Relaxed structures: MgSe/In0.75Al0.25P on In0.3125Ga0.6875As(110)

Each layer is strained to the substrate's lattice, and an alloy is one quasirandom cell.

Bulk In0.75Al0.25P, strained in its (110) plane (4 Al, 12 In and 16 P atoms), relaxed in r2SCAN+rVV10:
32
Lattice="8.184 0 0 0 11.574 0 0 0 8.1555" pbc="T T T"
P 2.048 9.982 0.918
P 2.056 4.317 1.02
P 6.129 4.345 1.014
In 0.017 5.817 0.997
In 4.076 5.814 0.997
P 6.139 10.072 1.021
In 0.022 11.537 1.003
In 4.072 11.541 1.004
P 0.007 1.446 3.067
In 2.065 2.915 3.118
In 6.115 2.92 3.12
In 2.062 8.655 3.108
In 6.121 8.651 3.114
P 4.079 1.357 3.17
P 4.091 7.144 3.158
P 0.001 7.173 3.166
P 2.046 4.523 5.098
P 6.137 4.549 5.113
Al 0.017 5.824 5.113
Al 4.075 5.817 5.114
P 6.036 10.218 5.099
In 0.02 11.543 5.113
Al 4.074 11.551 5.114
P 2.15 10.126 5.2
P 4.091 1.383 7.025
P 3.99 7.235 7.031
P 0.102 7.262 7.02
P 0 1.473 7.127
In 2.067 2.92 7.078
In 6.116 2.924 7.082
In 6.123 8.648 7.083
Al 2.064 8.652 7.083

A superlattice of the two layers (8 Al, 24 In, 32 Mg, 32 P and 32 Se atoms), relaxed in r2SCAN:
128
Lattice="8.1841 0 0 0 11.574 0 0 0 33.5138" pbc="T T T"
Mg 0.023 5.867 1.004
Mg 4.072 5.861 1.043
Se 2.051 9.964 0.957
Mg 4.077 11.568 0.998
Se 6.135 4.36 1.129
Se 6.136 10.057 1.127
Mg 0.018 11.556 1.069
Se 2.052 4.318 1.155
Se 0.004 1.345 3.235
Se 4.088 1.34 3.187
Mg 2.047 2.849 3.243
Mg 6.138 2.854 3.211
Se 0.002 7.158 3.221
Se 4.092 7.167 3.241
Mg 2.046 8.651 3.189
Mg 6.14 8.65 3.258
Se 2.047 10.046 5.334
Se 2.047 4.257 5.369
Se 6.138 4.25 5.352
Mg 0 5.758 5.357
Mg 4.093 5.758 5.366
Se 6.137 10.055 5.381
Mg 0.002 11.548 5.379
Mg 4.09 11.553 5.352
Se 0.001 1.369 7.513
Se 4.091 1.364 7.5
Mg 2.047 2.869 7.509
Mg 6.137 2.869 7.501
Se 0.001 7.152 7.5
Se 4.091 7.153 7.504
Mg 2.047 8.658 7.486
Mg 6.138 8.653 7.511
Se 2.046 4.263 9.645
Se 6.138 4.261 9.641
Mg 0 5.765 9.646
Mg 4.092 5.764 9.646
Se 2.047 10.042 9.636
Se 6.137 10.047 9.646
Mg 0.001 11.546 9.647
Mg 4.091 11.549 9.647
Se 0 1.366 11.784
Se 4.091 1.36 11.796
Mg 2.047 2.865 11.779
Mg 6.136 2.866 11.78
Se 0 7.148 11.795
Se 4.091 7.149 11.79
Mg 6.137 8.648 11.779
Mg 2.046 8.651 11.78
Se 2.046 4.254 13.914
Se 6.137 4.252 13.921
Mg 0 5.751 13.938
Mg 4.091 5.751 13.929
Se 2.046 10.032 13.925
Se 6.136 10.038 13.911
Mg 0.001 11.527 13.909
Mg 4.09 11.533 13.936
Se 0 1.372 16.037
Se 4.09 1.369 16.084
Mg 2.045 2.893 16.076
Mg 6.138 2.893 16.089
Se 0 7.173 16.079
Se 4.089 7.186 16.057
Mg 2.043 8.708 16.119
Mg 6.139 8.7 16.087
P 2.048 4.303 18.126
P 6.133 4.291 18.15
P 2.046 10.088 18.207
P 6.136 10.089 18.154
In 4.092 5.733 18.309
In 8.181 5.733 18.349
In 8.18 11.536 18.32
In 4.094 11.534 18.377
P 0.001 1.539 20.294
In 2.066 3.005 20.295
In 6.114 3.007 20.337
In 2.063 8.722 20.346
In 6.119 8.724 20.286
P 4.083 1.454 20.439
P 4.092 7.202 20.371
P 8.182 7.239 20.398
In 0.02 0.03 22.33
P 2.046 4.588 22.307
P 6.137 4.622 22.342
Al 0.017 5.894 22.349
Al 4.074 5.887 22.341
P 6.035 10.27 22.302
Al 4.077 0.04 22.358
P 2.152 10.186 22.443
P 4.093 1.445 24.262
In 2.066 2.982 24.293
In 6.118 2.986 24.306
P 0.104 7.327 24.254
P 3.989 7.299 24.261
Al 2.064 8.718 24.325
In 6.123 8.712 24.304
P 0 1.53 24.353
P 2.048 10.046 26.312
In 0.022 0.027 26.398
In 4.073 0.028 26.395
P 2.057 4.374 26.401
P 6.13 4.404 26.399
In 0.018 5.876 26.383
In 4.078 5.875 26.384
P 6.14 10.132 26.405
P 0.007 1.499 28.477
In 2.064 2.973 28.505
In 6.118 2.98 28.507
P 0 7.231 28.549
P 4.092 7.203 28.548
In 2.061 8.717 28.499
In 6.123 8.718 28.507
P 4.081 1.416 28.557
Al 4.075 0.057 30.516
P 2.045 4.586 30.491
P 6.138 4.615 30.506
Al 0.018 5.896 30.506
Al 4.074 5.885 30.513
P 6.037 10.287 30.507
In 0.022 0.049 30.556
P 2.152 10.197 30.586
P 4.091 1.415 32.448
In 2.061 2.91 32.398
In 6.122 2.913 32.391
P 0.113 7.283 32.425
Al 2.069 8.635 32.377
In 6.117 8.602 32.388
P 3.977 7.234 32.455
P 0 1.502 32.616
